Relaxed structures from a DFT study of interstitial H near the interface of SiO2 on Si(001) under 1.5% biaxial compression

They can include metastable forms and reference structures, such as a clean host or a free molecule. Learned potentials proposed many of the starting structures, and made any amorphous part.

A periodic cell (H13O138Si266, charge -1), relaxed in HSE06:
417
Lattice="10.7253 10.7253 0 -10.7253 10.7253 0 0.5164 0.1638 30.357" pbc="T T T"
O -7.928 8.065 0.176
O 2.781 8.067 0.173
O -2.532 2.676 0.277
O -2.503 13.388 0.263
Si 1.637 6.98 0.622
Si -6.819 9.182 0.643
Si 3.897 9.18 0.64
Si -6.355 14.761 0.609
Si 4.36 14.792 0.623
Si 1.647 17.71 0.629
Si 1.267 1.289 0.721
Si 1.277 11.985 0.737
Si -1.416 3.736 0.848
Si -3.385 7.25 0.818
Si -1.707 8.948 0.792
Si -3.561 12.247 0.785
Si 7.146 12.258 0.819
Si -1.387 14.442 0.85
Si -3.38 17.972 0.795
Si -1.718 19.691 0.78
Si 2.798 5.311 1.858
Si 2.795 16.051 1.882
Si -2.515 5.433 2.029
Si -5.224 8.086 1.997
Si 0.107 8.074 2.018
Si 5.505 8.08 1.979
Si -7.929 10.768 1.984
Si 2.803 10.755 2.006
Si -2.502 16.153 2.005
Si 0.101 18.812 2.002
Si -2.53 10.674 2.144
Si -5.121 13.442 2.071
Si 5.588 13.461 2.087
Si 0.054 2.585 2.212
Si 8.19 10.679 2.155
Si 0.063 13.289 2.225
Si 4.163 6.649 3.292
Si -6.563 6.655 3.311
Si 1.487 4.028 3.359
Si -3.844 4.098 3.449
Si -1.142 6.686 3.437
Si -9.276 9.431 3.378
Si 1.451 9.423 3.392
Si -6.553 12.091 3.361
Si 4.169 12.093 3.374
Si 1.487 14.747 3.366
Si -3.833 14.818 3.43
Si -1.141 17.414 3.421
Si -3.977 9.421 3.463
Si 6.741 9.415 3.46
Si -1.227 11.966 3.578
Si 9.499 11.978 3.572
Si -7.91 8.032 4.689
Si 2.822 8.02 4.688
Si -7.9 13.42 4.746
Si -2.56 18.764 4.747
Si -2.556 2.695 4.822
Si 0.178 5.344 4.796
Si -5.245 5.389 4.785
Si -2.56 8.043 4.755
Si -5.274 10.77 4.821
Si 5.453 10.766 4.823
Si -2.554 13.42 4.817
Si 2.822 13.419 4.758
Si -5.24 16.108 4.767
Si 0.175 16.073 4.791
Si -10.565 10.681 4.871
Si 0.158 10.673 4.881
Si 1.509 6.71 6.134
Si -6.609 9.372 6.126
Si 4.116 9.368 6.126
Si -6.567 14.757 6.137
Si 4.155 14.757 6.147
Si -3.893 17.44 6.146
Si 1.506 17.439 6.13
Si -1.18 4.011 6.166
Si -3.893 6.72 6.154
Si -1.231 9.347 6.185
Si -9.231 12.08 6.158
Si -3.91 12.097 6.179
Si 1.489 12.078 6.165
Si 6.815 12.093 6.181
Si -1.18 14.737 6.163
Si -1.23 20.075 6.173
Si 0.143 2.669 7.545
Si -2.545 5.356 7.508
Si 2.83 5.372 7.526
Si 0.136 8.014 7.519
Si -5.247 8.063 7.518
Si 5.481 8.059 7.514
Si -7.923 10.715 7.523
Si -2.559 10.733 7.531
Si 2.802 10.712 7.523
Si 8.168 10.73 7.529
Si -5.241 13.431 7.537
Si 0.14 13.397 7.548
Si 5.483 13.429 7.539
Si -2.546 16.08 7.507
Si 2.825 16.101 7.527
Si 0.134 18.743 7.515
Si 1.489 4.018 8.892
Si -1.198 6.677 8.885
Si 4.161 6.714 8.912
Si -3.917 9.406 8.898
Si 1.451 9.376 8.893
Si 6.811 9.403 8.895
Si -6.584 12.074 8.875
Si -1.218 12.063 8.921
Si 4.139 12.073 8.875
Si 9.509 12.061 8.918
Si 1.487 14.746 8.894
Si -3.88 14.754 8.903
Si 6.845 14.754 8.901
Si -1.198 17.403 8.883
Si 4.16 17.441 8.913
Si 1.452 20.101 8.89
Si -2.562 8.027 10.218
Si -2.562 18.75 10.218
Si 0.138 5.336 10.258
Si 2.796 8.053 10.28
Si 0.125 10.709 10.28
Si -5.258 10.767 10.262
Si 5.467 10.765 10.258
Si -7.896 13.407 10.27
Si -2.561 13.41 10.301
Si 2.827 13.409 10.271
Si 8.164 13.409 10.295
Si -5.212 16.094 10.278
Si 0.139 16.065 10.262
Si 5.513 16.093 10.275
Si 2.796 18.78 10.28
Si 0.125 21.432 10.278
Si -3.866 6.706 11.639
Si 1.476 6.66 11.636
Si 9.474 9.349 11.604
Si -6.599 9.439 11.631
Si -1.251 9.35 11.605
Si 4.125 9.44 11.628
Si -9.236 12.055 11.623
Si 1.488 12.059 11.627
Si -6.545 14.745 11.648
Si 4.181 14.746 11.648
Si -3.866 17.434 11.642
Si 1.48 17.389 11.64
Si -1.194 4.02 11.654
Si -3.955 12.1 11.672
Si 6.771 12.102 11.665
Si -1.193 14.748 11.658
Si -5.231 8.09 12.937
Si 5.491 8.094 12.937
Si -2.636 10.671 12.947
Si 8.085 10.672 12.94
Si 0.16 2.658 12.986
Si -2.533 5.363 13.035
Si 2.86 5.354 13.024
Si 0.057 7.957 12.953
Si 0.163 13.389 12.995
Si -2.532 16.089 13.038
Si 2.869 16.084 13.029
Si 0.061 18.688 12.956
Si -7.922 10.756 13.06
Si 2.805 10.759 13.059
Si -5.256 13.454 13.121
Si 5.47 13.454 13.118
Si 1.407 9.294 14.245
Si -1.277 12.019 14.222
Si 9.45 12.012 14.213
Si 4.212 6.779 14.335
Si 4.222 17.508 14.348
Si 1.408 20.022 14.255
Si 1.532 3.973 14.369
Si -3.946 9.365 14.396
Si 6.771 9.378 14.394
Si 1.54 14.707 14.375
Si -1.224 6.682 14.462
Si -6.603 12.097 14.512
Si 4.126 12.099 14.512
Si -3.868 14.825 14.475
Si 6.859 14.824 14.472
Si -1.222 17.412 14.46
Si 0.002 10.582 15.54
Si 10.721 10.584 15.546
Si 0.199 5.304 15.724
Si 2.772 8.061 15.651
Si -2.493 13.361 15.688
Si 8.235 13.355 15.674
Si 0.205 16.041 15.726
Si 2.774 18.787 15.662
Si -5.028 5.682 15.807
Si 5.681 5.681 15.795
Si -2.602 8.051 15.808
Si 8.116 8.059 15.79
Si -5.245 10.716 15.817
Si 5.478 10.725 15.832
Si 2.979 2.896 15.912
Si 2.997 13.63 15.915
O 1.051 0.862 16.291
O 1.075 11.578 16.273
Si -0.788 3.596 16.937
Si -0.77 14.322 16.927
Si 4.153 4.541 17.007
Si 1.755 6.474 17.018
Si 4.167 15.275 17.019
Si 1.757 17.203 17.034
Si -6.807 9.497 17.071
Si 3.909 9.493 17.069
Si -1.454 9.596 17.067
Si 9.258 9.595 17.063
Si -3.601 11.844 17.076
Si 7.13 11.862 17.085
Si 0.796 1.972 17.446
O 2.308 2.57 17.429
Si 6.781 7.032 17.423
Si 0.809 12.697 17.415
O 2.324 13.288 17.427
Si -3.928 7.023 17.459
O 2.966 5.527 17.559
O -2.51 10.736 17.585
O 8.212 10.743 17.589
O 2.971 16.253 17.566
H -7.724 10.449 17.749
H 2.985 10.439 17.745
H -1.213 4.011 18.28
O 1.084 7.125 18.341
O -5.815 14.658 18.301
H -1.133 14.709 18.296
O 4.943 14.695 18.317
O -0.884 8.867 18.413
O -4.146 12.626 18.391
O 6.631 12.683 18.398
O 1.085 17.853 18.357
O -0.892 19.58 18.396
Si -5.472 8.407 18.603
Si 5.254 8.417 18.602
O 0.261 11.941 18.733
O 0.276 1.211 18.769
Si -4.529 14.051 19.045
O -3.256 15.05 18.967
O -3.265 4.378 19.139
Si -0.233 7.569 19.139
Si 6.206 14.075 19.09
O -1.295 17.023 19.073
Si -0.262 18.274 19.126
O -1.277 6.326 19.158
Si -2.867 16.613 19.242
Si -2.851 5.94 19.346
O 5.845 9.71 19.444
O -4.839 9.671 19.455
O -6.104 7.405 19.745
O 4.659 7.403 19.747
Si -0.005 11.974 20.325
Si -0.006 1.219 20.363
O 0.225 8.004 20.62
O -4.957 13.838 20.566
O 5.726 13.809 20.585
O 0.138 18.688 20.626
O -1.58 11.901 20.734
O 9.137 11.94 20.749
O -3.204 16.885 20.79
O 0.647 2.575 20.904
O -3.126 6.28 20.921
Si -5.2 10.268 20.925
Si 5.483 10.292 20.922
O 0.701 10.643 20.926
O -6.178 11.544 20.91
O 4.46 11.538 20.938
O 0.607 13.351 20.852
O -10.085 10.585 20.959
O 3.205 3.011 21.257
O 3.159 13.758 21.253
Si 4.482 7.548 21.363
Si -6.304 7.564 21.356
Si -6.077 13.073 21.438
Si 4.587 13.069 21.45
Si 0.072 9.299 21.573
O -3.833 10.736 21.618
O 6.833 10.843 21.582
Si -0.046 19.974 21.592
O 2.967 7.135 21.728
O -5.958 9.098 21.743
O 4.777 9.096 21.745
O 9.086 9.52 21.702
O 1.429 15.666 21.744
O 2.914 17.894 21.739
Si 1.726 3.297 21.847
O 1.464 4.906 21.764
O -1.521 9.516 21.785
Si 8.403 10.972 21.838
Si 1.674 14.061 21.823
Si -2.27 10.946 21.859
O -5.314 6.613 22.193
O 5.471 6.618 22.206
Si -3.743 16.762 22.329
Si -3.819 6.051 22.375
Si 2.274 5.998 22.635
Si 2.209 16.756 22.648
O -3.852 4.495 22.813
O -3.846 15.214 22.834
O 0.797 9.074 22.982
O -5.557 13.176 22.961
O 5.107 13.207 22.977
O 0.596 19.733 23.027
O 1.501 2.686 23.32
O 8.62 11.547 23.322
O -2.06 11.56 23.329
O 1.426 13.428 23.283
O -2.813 17.591 23.308
O 3.417 5.166 23.411
O 3.375 15.914 23.397
O -3.101 6.87 23.574
O 1.343 6.659 23.767
Si -4.587 14.168 23.812
Si 6.112 14.179 23.8
O 1.295 17.377 23.793
H 1.919 3.089 24.085
H 1.828 13.823 24.061
Si 0.67 8.05 24.218
Si 0.473 18.696 24.276
O -0.863 7.747 24.532
O -3.56 13.246 24.64
O 7.161 13.285 24.616
O -0.982 18.319 24.657
Si -2.727 11.88 24.758
Si 7.966 11.892 24.752
Si 3.873 5.017 24.944
Si -2.271 7.126 24.938
O -5.473 14.931 24.924
O 5.269 15.022 24.893
Si 3.84 15.759 24.923
Si -2.539 17.728 24.991
O -3.686 10.642 25.209
H 6.754 6.572 25.262
O 6.972 10.726 25.258
O 1.355 8.689 25.507
O 1.26 19.386 25.503
O 2.693 4.113 25.612
O 3.991 6.451 25.646
O 2.703 14.818 25.599
O 3.974 17.187 25.642
O -2.084 5.73 25.751
O -1.534 12.087 25.82
O 9.188 12.125 25.782
O -1.937 16.341 25.778
O -2.958 8.201 25.934
O 7.95 8.379 25.991
O -5.452 8.748 26.053
O 5.343 8.749 26.079
Si -3.983 9.415 26.221
H -7.961 10.542 26.24
Si 6.812 9.442 26.256
H 2.834 10.56 26.316
O 0.724 2.634 26.489
O 0.742 13.322 26.475
Si 4.481 7.547 26.728
Si -6.337 7.568 26.739
Si -8.7 9.367 26.713
Si 2.121 9.358 26.76
Si -0.773 2.194 26.942
Si 2.006 3.498 26.93
Si 2.005 14.213 26.918
Si -0.745 12.886 26.971
O -1.574 3.566 27.274
Si -1.898 5.151 27.25
O 3.152 8.248 27.343
O -7.652 8.276 27.339
Si -1.855 15.83 27.27
O -1.523 14.233 27.38
O -3.861 9.997 27.736
O -7.659 13.259 27.669
O 3.069 13.264 27.669
O -5.519 14.818 27.735
O 5.193 14.85 27.738
O 6.868 10.045 27.776
O 1.628 4.705 27.926
O -5.496 6.792 27.895
O 5.266 6.758 27.908
O 1.045 9.769 27.897
O 1.629 15.427 27.902
O 0.995 20.565 27.869
O -0.682 5.964 27.974
O -3.255 5.398 28.08
O -5.389 12.126 28.057
O 5.343 12.17 28.086
O -3.224 16.058 28.105
O -0.694 16.656 28.083
O -0.577 11.855 28.214
O 10.087 11.919 28.211
Si -6.21 13.483 28.333
Si 4.505 13.512 28.346
Si -4.785 16.108 28.41
Si 5.903 16.146 28.418
Si -4.623 10.921 28.818
Si 6.085 10.945 28.84
Si 0.568 5.457 28.873
Si 0.112 10.576 28.924
Si 10.791 10.632 28.906
Si 0.593 16.157 28.899
O 1.346 6.641 29.641
O -0.975 9.556 29.569
O 9.722 9.607 29.569
O -5.673 10.011 29.648
O 1.393 17.344 29.645
H -3.14 7.168 29.745
O 5.01 10.041 29.65
H -3.139 17.893 29.723
O -3.581 11.603 29.836
O -0.009 4.405 29.945
O 7.106 11.613 29.888
O -6.349 13.757 29.926
O 4.348 13.809 29.933
O 0.098 15.084 29.997
O -5.015 15.992 30.028
O 5.701 16.026 30.033
H 2.326 2.434 30.14
H 2.33 13.112 30.136
O -9.807 11.115 30.192
O 0.942 11.057 30.224
